Relaxed structures from a DFT study of Al(Me-amd) adsorbed on Al-terminated θ-CuAl2(001) precovered with 8.2 N per nm²

They can include metastable forms and reference structures, such as a clean host or a free molecule. Learned potentials proposed many of the starting structures, and made any amorphous part.

A slab (Al65C4Cu24H9N14), relaxed in rev-vdW-DF2 with the first 48 atoms held:
116
Lattice="12.0884 0 0 0 12.0884 0 0 0 27.5" pbc="T T F"
Al 3.979 0.957 6
Al 10.023 0.957 6
Al 0.957 2.065 6
Al 7.001 2.065 6
Al 5.088 3.979 6
Al 11.132 3.979 6
Al 2.065 5.088 6
Al 8.11 5.088 6
Al 3.979 7.001 6
Al 10.023 7.001 6
Al 0.957 8.11 6
Al 7.001 8.11 6
Al 5.088 10.023 6
Al 11.132 10.023 6
Al 2.065 11.132 6
Al 8.11 11.132 6
Cu 0 0 7.218
Cu 6.044 0 7.218
Cu 3.022 3.022 7.218
Cu 9.066 3.022 7.218
Cu 0 6.044 7.218
Cu 6.044 6.044 7.218
Cu 3.022 9.066 7.218
Cu 9.066 9.066 7.218
Al 2.065 0.957 8.435
Al 8.11 0.957 8.435
Al 5.088 2.065 8.435
Al 11.132 2.065 8.435
Al 0.957 3.979 8.435
Al 7.001 3.979 8.435
Al 3.979 5.088 8.435
Al 10.023 5.088 8.435
Al 2.065 7.001 8.435
Al 8.11 7.001 8.435
Al 5.088 8.11 8.435
Al 11.132 8.11 8.435
Al 0.957 10.023 8.435
Al 7.001 10.023 8.435
Al 3.979 11.132 8.435
Al 10.023 11.132 8.435
Cu 0 0 9.653
Cu 6.044 0 9.653
Cu 3.022 3.022 9.653
Cu 9.066 3.022 9.653
Cu 0 6.044 9.653
Cu 6.044 6.044 9.653
Cu 3.022 9.066 9.653
Cu 9.066 9.066 9.653
Al 8.205 11.258 10.634
Al 11.274 3.873 10.662
Al 2.138 5.201 10.702
Al 11.193 9.897 10.736
Al 5.087 3.867 10.843
Al 8.088 5.112 10.792
Al 5.135 9.964 10.753
Al 2.154 11.224 10.813
Al 4.07 1.093 10.946
Al 10.237 1.152 10.912
Al 1.084 1.895 10.94
Al 7.097 2.016 10.945
Al 10.001 7.043 10.898
Al 1.122 8.005 10.924
Al 4.138 7.174 10.979
Al 7.017 7.963 10.972
Cu 9.224 3.205 11.994
Cu 11.988 5.91 11.98
Cu 8.9 9.193 11.998
Cu 6.162 11.938 11.975
Cu 12.083 11.85 12.134
Cu 2.847 3.228 12.183
Cu 6.026 5.694 12.232
Cu 3.145 9.395 12.219
Al 9.712 11.454 12.866
Al 3.55 5.371 13.083
Al 0.693 9.716 13.085
Al 0.701 3.738 13.426
Al 7.297 3.845 13.612
Al 4.213 11.266 13.613
Al 1.512 1.082 13.657
Al 4.47 2.115 13.688
Al 7.017 9.709 13.739
Al 4.375 7.915 13.792
N 12.056 5.396 13.94
Al 7.403 6.85 13.905
N 6.156 11.37 13.938
Al 7.193 0.874 14.012
N 9.236 3.661 13.958
Al 10.161 5.303 13.96
N 9.036 9.863 14.048
Al 10.29 2.063 14.052
Al 1.062 6.95 14.119
Al 10.206 8.32 14.148
N 3.304 0.713 14.155
N 0.054 2.193 14.223
N 6.245 2.426 14.193
N 2.924 6.747 14.185
N 9.08 0.575 14.334
N 6.168 8.182 14.315
N 12.049 8.461 14.25
N 9.201 6.803 14.358
Al 9.153 11.149 15.417
H 0.228 10.342 16.391
H 6.081 11.052 16.807
N 10.34 10.794 16.857
N 8.14 10.881 17.008
C 11.727 10.68 17.255
C 6.807 10.679 17.541
H 0.046 11.647 17.597
H 6.588 9.611 17.711
C 9.284 10.647 17.672
H 11.865 9.938 18.057
H 6.651 11.23 18.482
C 9.38 10.245 19.108
H 9.692 9.191 19.176
H 8.419 10.355 19.62
H 10.139 10.847 19.626

A slab (Al65C4Cu24H9N14), relaxed in rev-vdW-DF2 with the first 48 atoms held:
116
Lattice="12.0884 0 0 0 12.0884 0 0 0 27.5" pbc="T T F"
Al 3.979 0.957 6
Al 10.023 0.957 6
Al 0.957 2.065 6
Al 7.001 2.065 6
Al 5.088 3.979 6
Al 11.132 3.979 6
Al 2.065 5.088 6
Al 8.11 5.088 6
Al 3.979 7.001 6
Al 10.023 7.001 6
Al 0.957 8.11 6
Al 7.001 8.11 6
Al 5.088 10.023 6
Al 11.132 10.023 6
Al 2.065 11.132 6
Al 8.11 11.132 6
Cu 0 0 7.218
Cu 6.044 0 7.218
Cu 3.022 3.022 7.218
Cu 9.066 3.022 7.218
Cu 0 6.044 7.218
Cu 6.044 6.044 7.218
Cu 3.022 9.066 7.218
Cu 9.066 9.066 7.218
Al 2.065 0.957 8.435
Al 8.11 0.957 8.435
Al 5.088 2.065 8.435
Al 11.132 2.065 8.435
Al 0.957 3.979 8.435
Al 7.001 3.979 8.435
Al 3.979 5.088 8.435
Al 10.023 5.088 8.435
Al 2.065 7.001 8.435
Al 8.11 7.001 8.435
Al 5.088 8.11 8.435
Al 11.132 8.11 8.435
Al 0.957 10.023 8.435
Al 7.001 10.023 8.435
Al 3.979 11.132 8.435
Al 10.023 11.132 8.435
Cu 0 0 9.653
Cu 6.044 0 9.653
Cu 3.022 3.022 9.653
Cu 9.066 3.022 9.653
Cu 0 6.044 9.653
Cu 6.044 6.044 9.653
Cu 3.022 9.066 9.653
Cu 9.066 9.066 9.653
Al 8.29 11.274 10.636
Al 11.188 3.928 10.677
Al 2.137 5.187 10.704
Al 2.146 11.186 10.709
Al 4.087 1.058 10.834
Al 0.956 2.04 10.847
Al 8.076 5.157 10.755
Al 5.152 9.961 10.76
Al 11.196 9.958 10.781
Al 7.057 2.038 10.887
Al 5.063 3.884 10.869
Al 10.016 7.041 10.863
Al 1.102 8 10.884
Al 7.024 7.979 10.94
Al 10.217 1.114 11.004
Al 4.134 7.152 10.96
Cu 9.148 3.263 11.968
Cu 12.007 5.923 11.983
Cu 8.963 9.181 11.974
Cu 6.291 11.883 11.971
Cu 2.77 3.186 12.223
Cu 6.004 5.757 12.22
Cu 3.163 9.368 12.208
Cu 12.066 11.884 12.336
Al 2.237 0.686 12.872
Al 3.552 5.355 13.071
Al 0.733 9.634 13.061
Al 9.72 11.493 13.31
Al 0.598 3.63 13.531
Al 7.169 3.921 13.539
Al 4.568 2.087 13.576
Al 4.474 11.046 13.62
Al 4.443 7.895 13.787
N 9.047 3.877 13.89
Al 10.155 5.38 13.941
N 12.058 5.382 13.917
Al 7.442 6.886 13.872
N 9.092 9.804 13.89
N 6.315 11.329 13.94
N 3.66 0.54 14.002
Al 7.212 9.722 13.996
Al 1.091 6.916 14.135
Al 7.194 0.868 14.201
Al 9.931 2.303 14.242
N 6.258 2.444 14.178
N 2.96 6.744 14.171
Al 10.243 8.361 14.184
N 8.996 0.757 14.338
N 6.228 8.21 14.335
N 0.003 8.429 14.259
N 9.22 6.863 14.371
N 11.716 2.415 14.505
Al 0.177 0.706 14.799
N 1.468 0.521 16.245
H 9.566 11.099 16.182
N 11.557 11.683 16.235
H 2.944 1.987 16.285
H 10.691 9.783 16.638
C 10.479 10.867 16.741
H 3.53 0.388 16.752
C 2.67 1.073 16.829
C 0.618 11.832 16.912
H 10.283 11.069 17.808
H 2.515 1.346 17.886
H 0.655 10.12 18.183
C 0.882 11.194 18.24
H 1.925 11.322 18.547
H 0.229 11.625 19.014

A slab (Al65C4Cu24H9N14), relaxed in rev-vdW-DF2 with the first 48 atoms held:
116
Lattice="12.0884 0 0 0 12.0884 0 0 0 27.5" pbc="T T F"
Al 3.979 0.957 6
Al 10.023 0.957 6
Al 0.957 2.065 6
Al 7.001 2.065 6
Al 5.088 3.979 6
Al 11.132 3.979 6
Al 2.065 5.088 6
Al 8.11 5.088 6
Al 3.979 7.001 6
Al 10.023 7.001 6
Al 0.957 8.11 6
Al 7.001 8.11 6
Al 5.088 10.023 6
Al 11.132 10.023 6
Al 2.065 11.132 6
Al 8.11 11.132 6
Cu 0 0 7.218
Cu 6.044 0 7.218
Cu 3.022 3.022 7.218
Cu 9.066 3.022 7.218
Cu 0 6.044 7.218
Cu 6.044 6.044 7.218
Cu 3.022 9.066 7.218
Cu 9.066 9.066 7.218
Al 2.065 0.957 8.435
Al 8.11 0.957 8.435
Al 5.088 2.065 8.435
Al 11.132 2.065 8.435
Al 0.957 3.979 8.435
Al 7.001 3.979 8.435
Al 3.979 5.088 8.435
Al 10.023 5.088 8.435
Al 2.065 7.001 8.435
Al 8.11 7.001 8.435
Al 5.088 8.11 8.435
Al 11.132 8.11 8.435
Al 0.957 10.023 8.435
Al 7.001 10.023 8.435
Al 3.979 11.132 8.435
Al 10.023 11.132 8.435
Cu 0 0 9.653
Cu 6.044 0 9.653
Cu 3.022 3.022 9.653
Cu 9.066 3.022 9.653
Cu 0 6.044 9.653
Cu 6.044 6.044 9.653
Cu 3.022 9.066 9.653
Cu 9.066 9.066 9.653
Al 11.217 3.842 10.703
Al 8.186 5.146 10.723
Al 5.11 9.944 10.685
Al 11.223 9.911 10.704
Al 2.194 11.24 10.698
Al 8.175 11.282 10.749
Al 5.064 3.921 10.82
Al 2.112 5.148 10.817
Al 4.117 1.147 10.935
Al 10.204 1.115 10.916
Al 7.033 2.02 10.911
Al 10.054 7.114 10.915
Al 1.092 7.952 10.899
Al 7.081 7.997 10.862
Al 1.127 1.945 10.999
Al 4.056 7.104 10.957
Cu 6.123 5.853 12.015
Cu 11.955 5.884 11.987
Cu 9.04 3.162 12.053
Cu 3.006 9.246 12.11
Cu 8.905 9.251 12.087
Cu 0.146 11.841 12.087
Cu 5.982 11.873 12.1
Cu 3.006 3.327 12.31
Al 10.011 11.418 12.941
Al 6.531 9.666 13.011
Al 0.73 9.642 13.107
Al 3.685 11.388 13.08
Al 0.671 3.739 13.386
Al 7.45 1.022 13.535
Al 4.561 1.909 13.742
Al 4.202 5.145 13.679
Al 1.374 1.102 13.751
Al 4.211 7.985 13.803
N 12.019 5.376 13.947
Al 7.215 3.799 14.028
Al 10.101 5.332 13.987
N 6.194 5.366 13.985
N 9.514 9.9 13.988
Al 10.253 2.122 14.137
N 9.156 3.695 14.05
Al 1.2 6.809 14.09
Al 7.241 6.959 14.142
N 3.156 0.714 14.163
N 0.099 8.323 14.243
Al 10.329 8.255 14.194
N 6.003 8.354 14.198
N 9.175 0.558 14.256
N 6.306 2.242 14.321
N 12.082 2.259 14.279
N 3.083 6.561 14.254
N 9.121 6.844 14.373
Al 8.998 11.09 15.299
H 5.692 11.778 16.244
H 5.725 10 16.353
N 7.587 10.949 16.584
C 6.151 10.927 16.772
N 9.743 10.852 17.034
H 11.804 10.62 17.069
C 8.502 10.795 17.549
C 10.973 10.707 17.781
H 5.875 11.001 17.834
H 10.98 9.798 18.406
H 11.176 11.577 18.43
C 8.183 10.584 18.995
H 7.595 9.664 19.124
H 7.574 11.417 19.375
H 9.094 10.51 19.598

A slab (Al65C4Cu24H9N14), relaxed in rev-vdW-DF2 with the first 48 atoms held:
116
Lattice="12.0884 0 0 0 12.0884 0 0 0 27.5" pbc="T T F"
Al 3.979 0.957 6
Al 10.023 0.957 6
Al 0.957 2.065 6
Al 7.001 2.065 6
Al 5.088 3.979 6
Al 11.132 3.979 6
Al 2.065 5.088 6
Al 8.11 5.088 6
Al 3.979 7.001 6
Al 10.023 7.001 6
Al 0.957 8.11 6
Al 7.001 8.11 6
Al 5.088 10.023 6
Al 11.132 10.023 6
Al 2.065 11.132 6
Al 8.11 11.132 6
Cu 0 0 7.218
Cu 6.044 0 7.218
Cu 3.022 3.022 7.218
Cu 9.066 3.022 7.218
Cu 0 6.044 7.218
Cu 6.044 6.044 7.218
Cu 3.022 9.066 7.218
Cu 9.066 9.066 7.218
Al 2.065 0.957 8.435
Al 8.11 0.957 8.435
Al 5.088 2.065 8.435
Al 11.132 2.065 8.435
Al 0.957 3.979 8.435
Al 7.001 3.979 8.435
Al 3.979 5.088 8.435
Al 10.023 5.088 8.435
Al 2.065 7.001 8.435
Al 8.11 7.001 8.435
Al 5.088 8.11 8.435
Al 11.132 8.11 8.435
Al 0.957 10.023 8.435
Al 7.001 10.023 8.435
Al 3.979 11.132 8.435
Al 10.023 11.132 8.435
Cu 0 0 9.653
Cu 6.044 0 9.653
Cu 3.022 3.022 9.653
Cu 9.066 3.022 9.653
Cu 0 6.044 9.653
Cu 6.044 6.044 9.653
Cu 3.022 9.066 9.653
Cu 9.066 9.066 9.653
Al 11.217 3.892 10.718
Al 8.2 5.204 10.696
Al 3.966 6.952 10.708
Al 11.206 9.923 10.718
Al 8.195 11.228 10.689
Al 5.084 3.938 10.787
Al 5.023 10.011 10.811
Al 2.103 11.257 10.809
Al 10.118 1.049 10.922
Al 1.102 1.927 10.946
Al 7.023 2.038 10.88
Al 2.041 5.107 10.868
Al 10.156 7.091 10.948
Al 1.088 7.979 10.938
Al 6.992 8.103 10.882
Al 4.078 1.101 10.977
Cu 9.017 3.162 11.97
Cu 6.119 5.963 11.971
Cu 8.97 9.173 11.989
Cu 6.148 11.952 12.002
Cu 12.078 5.867 12.21
Cu 2.933 9.402 12.225
Cu 11.989 11.901 12.158
Cu 3.054 3.304 12.268
Al 4.75 8.009 12.99
Al 0.601 3.694 13.117
Al 0.609 9.836 13.138
Al 9.934 5.277 13.448
Al 9.831 11.335 13.424
Al 4.285 5.182 13.506
Al 1.648 7.372 13.625
Al 4.202 11.24 13.56
Al 1.476 1.115 13.674
Al 4.457 2.015 13.822
N 9.111 3.645 13.919
Al 7.199 3.659 13.885
N 6.221 5.261 13.917
Al 7.16 9.708 13.925
N 9.071 9.677 13.944
N 6.162 11.282 13.942
Al 7.348 6.761 14.042
Al 10.215 2.106 14.117
Al 10.267 8.183 14.107
N 3.245 0.639 14.189
Al 7.246 0.712 14.247
N 0.002 2.268 14.161
N 3.541 6.858 14.205
N 0.056 8.381 14.167
N 9.085 0.654 14.328
N 9.159 6.711 14.297
N 6.212 2.21 14.375
N 6.134 8.193 14.404
Al 4.748 7.475 15.515
H 3.236 10.29 16.634
H 5.947 4.609 16.808
N 4.164 8.47 17.038
N 5.182 6.517 17.104
C 3.488 9.663 17.5
C 5.732 5.292 17.642
C 4.622 7.495 17.834
H 2.547 9.43 18.028
H 6.677 5.462 18.187
H 4.122 10.268 18.171
H 5.027 4.779 18.317
C 4.5 7.488 19.322
H 3.51 7.1 19.61
H 4.585 8.506 19.725
H 5.263 6.849 19.782

A slab (Al65C4Cu24H9N14), relaxed in rev-vdW-DF2 with the first 48 atoms held:
116
Lattice="12.0884 0 0 0 12.0884 0 0 0 27.5" pbc="T T F"
Al 3.979 0.957 6
Al 10.023 0.957 6
Al 0.957 2.065 6
Al 7.001 2.065 6
Al 5.088 3.979 6
Al 11.132 3.979 6
Al 2.065 5.088 6
Al 8.11 5.088 6
Al 3.979 7.001 6
Al 10.023 7.001 6
Al 0.957 8.11 6
Al 7.001 8.11 6
Al 5.088 10.023 6
Al 11.132 10.023 6
Al 2.065 11.132 6
Al 8.11 11.132 6
Cu 0 0 7.218
Cu 6.044 0 7.218
Cu 3.022 3.022 7.218
Cu 9.066 3.022 7.218
Cu 0 6.044 7.218
Cu 6.044 6.044 7.218
Cu 3.022 9.066 7.218
Cu 9.066 9.066 7.218
Al 2.065 0.957 8.435
Al 8.11 0.957 8.435
Al 5.088 2.065 8.435
Al 11.132 2.065 8.435
Al 0.957 3.979 8.435
Al 7.001 3.979 8.435
Al 3.979 5.088 8.435
Al 10.023 5.088 8.435
Al 2.065 7.001 8.435
Al 8.11 7.001 8.435
Al 5.088 8.11 8.435
Al 11.132 8.11 8.435
Al 0.957 10.023 8.435
Al 7.001 10.023 8.435
Al 3.979 11.132 8.435
Al 10.023 11.132 8.435
Cu 0 0 9.653
Cu 6.044 0 9.653
Cu 3.022 3.022 9.653
Cu 9.066 3.022 9.653
Cu 0 6.044 9.653
Cu 6.044 6.044 9.653
Cu 3.022 9.066 9.653
Cu 9.066 9.066 9.653
Al 2.2 5.187 10.649
Al 5.086 3.876 10.732
Al 11.213 3.894 10.719
Al 11.153 9.923 10.74
Al 8.219 11.218 10.702
Al 8.127 5.194 10.786
Al 5.109 9.98 10.77
Al 2.1 11.223 10.842
Al 4.036 1.057 10.946
Al 7.118 1.971 10.865
Al 10.105 7.065 10.922
Al 4.117 7.21 10.935
Al 7 8.016 10.88
Al 1.119 8.064 10.892
Al 10.148 1.096 10.969
Al 1.029 1.921 10.968
Cu 0.165 5.957 11.919
Cu 8.916 9.101 12.022
Cu 6.16 11.91 12.001
Cu 9.048 3.295 12.111
Cu 5.921 5.82 12.12
Cu 2.896 3.205 12.163
Cu 3.114 9.388 12.229
Cu 11.977 11.829 12.163
Al 6.647 3.671 12.998
Al 3.565 5.404 13.045
Al 0.642 9.706 13.103
Al 10.389 5.369 13.323
Al 9.766 11.393 13.383
Al 0.834 3.704 13.496
Al 7.48 7.053 13.514
Al 1.459 0.941 13.703
Al 4.323 1.977 13.738
Al 4.245 11.184 13.657
Al 4.477 7.937 13.763
N 0.156 5.412 13.86
N 9.038 9.726 13.974
Al 7.126 9.8 14.044
N 6.185 11.406 13.972
Al 7.223 0.914 14.144
N 9.565 3.822 14.074
Al 1.158 6.982 14.119
N 3.23 0.558 14.205
Al 10.362 2.13 14.189
N 6.08 2.365 14.174
N 3.018 6.786 14.177
Al 10.197 8.245 14.182
N 9.075 0.782 14.264
N 0.139 2.175 14.268
N 9.216 6.605 14.318
N 6.252 8.223 14.307
N 12.039 8.411 14.252
Al 8.856 5.015 15.312
H 5.453 5.261 15.543
N 7.307 4.94 16.433
C 5.864 4.996 16.526
H 5.433 4.022 16.814
N 9.396 4.796 17.127
H 5.528 5.768 17.239
H 11.437 4.554 17.399
C 8.109 4.792 17.498
C 10.529 4.636 18.011
H 10.457 3.72 18.621
H 10.656 5.496 18.69
C 7.604 4.65 18.896
H 6.886 3.817 18.954
H 7.061 5.561 19.19
H 8.417 4.476 19.608

A slab (Al64Cu24N12), relaxed in rev-vdW-DF2 with the first 48 atoms held:
100
Lattice="12.0884 0 0 0 12.0884 0 0 0 27.5" pbc="T T F"
Al 3.979 0.957 6
Al 10.023 0.957 6
Al 0.957 2.065 6
Al 7.001 2.065 6
Al 5.088 3.979 6
Al 11.132 3.979 6
Al 2.065 5.088 6
Al 8.11 5.088 6
Al 3.979 7.001 6
Al 10.023 7.001 6
Al 0.957 8.11 6
Al 7.001 8.11 6
Al 5.088 10.023 6
Al 11.132 10.023 6
Al 2.065 11.132 6
Al 8.11 11.132 6
Cu 0 0 7.218
Cu 6.044 0 7.218
Cu 3.022 3.022 7.218
Cu 9.066 3.022 7.218
Cu 0 6.044 7.218
Cu 6.044 6.044 7.218
Cu 3.022 9.066 7.218
Cu 9.066 9.066 7.218
Al 2.065 0.957 8.435
Al 8.11 0.957 8.435
Al 5.088 2.065 8.435
Al 11.132 2.065 8.435
Al 0.957 3.979 8.435
Al 7.001 3.979 8.435
Al 3.979 5.088 8.435
Al 10.023 5.088 8.435
Al 2.065 7.001 8.435
Al 8.11 7.001 8.435
Al 5.088 8.11 8.435
Al 11.132 8.11 8.435
Al 0.957 10.023 8.435
Al 7.001 10.023 8.435
Al 3.979 11.132 8.435
Al 10.023 11.132 8.435
Cu 0 0 9.653
Cu 6.044 0 9.653
Cu 3.022 3.022 9.653
Cu 9.066 3.022 9.653
Cu 0 6.044 9.653
Cu 6.044 6.044 9.653
Cu 3.022 9.066 9.653
Cu 9.066 9.066 9.653
Al 11.285 3.857 10.654
Al 2.14 5.209 10.698
Al 11.175 9.925 10.736
Al 8.203 11.243 10.669
Al 5.08 3.886 10.847
Al 8.078 5.115 10.784
Al 5.139 9.97 10.765
Al 2.122 11.227 10.827
Al 4.063 1.073 10.94
Al 10.158 1.053 10.935
Al 1.073 1.892 10.947
Al 7.079 2.037 10.894
Al 9.993 7.025 10.853
Al 1.103 8.026 10.907
Al 7.015 7.972 10.932
Al 4.141 7.18 10.967
Cu 9.247 3.231 11.975
Cu 11.996 5.923 11.971
Cu 8.929 9.175 11.982
Cu 6.163 11.949 11.993
Cu 2.859 3.249 12.172
Cu 6.044 5.721 12.231
Cu 3.143 9.422 12.223
Cu 12.02 11.856 12.162
Al 3.565 5.403 13.075
Al 0.675 9.739 13.098
Al 0.701 3.768 13.4
Al 9.786 11.419 13.361
Al 7.318 3.846 13.58
Al 4.237 11.289 13.627
Al 1.505 1.114 13.664
Al 4.493 2.125 13.678
Al 4.4 7.96 13.8
N 9.249 3.735 13.923
N 12.069 5.426 13.926
Al 7.42 6.911 13.881
N 9.006 9.788 13.905
Al 10.175 5.352 13.979
Al 7.099 9.796 13.993
N 6.172 11.42 13.954
N 3.306 0.738 14.125
Al 10.272 2.142 14.147
Al 1.07 6.977 14.127
Al 7.248 0.877 14.197
N 0.052 2.235 14.199
N 6.266 2.43 14.16
N 2.938 6.79 14.16
Al 10.187 8.354 14.204
N 12.037 8.466 14.23
N 9.08 0.747 14.282
N 6.191 8.236 14.313
N 9.2 6.825 14.37
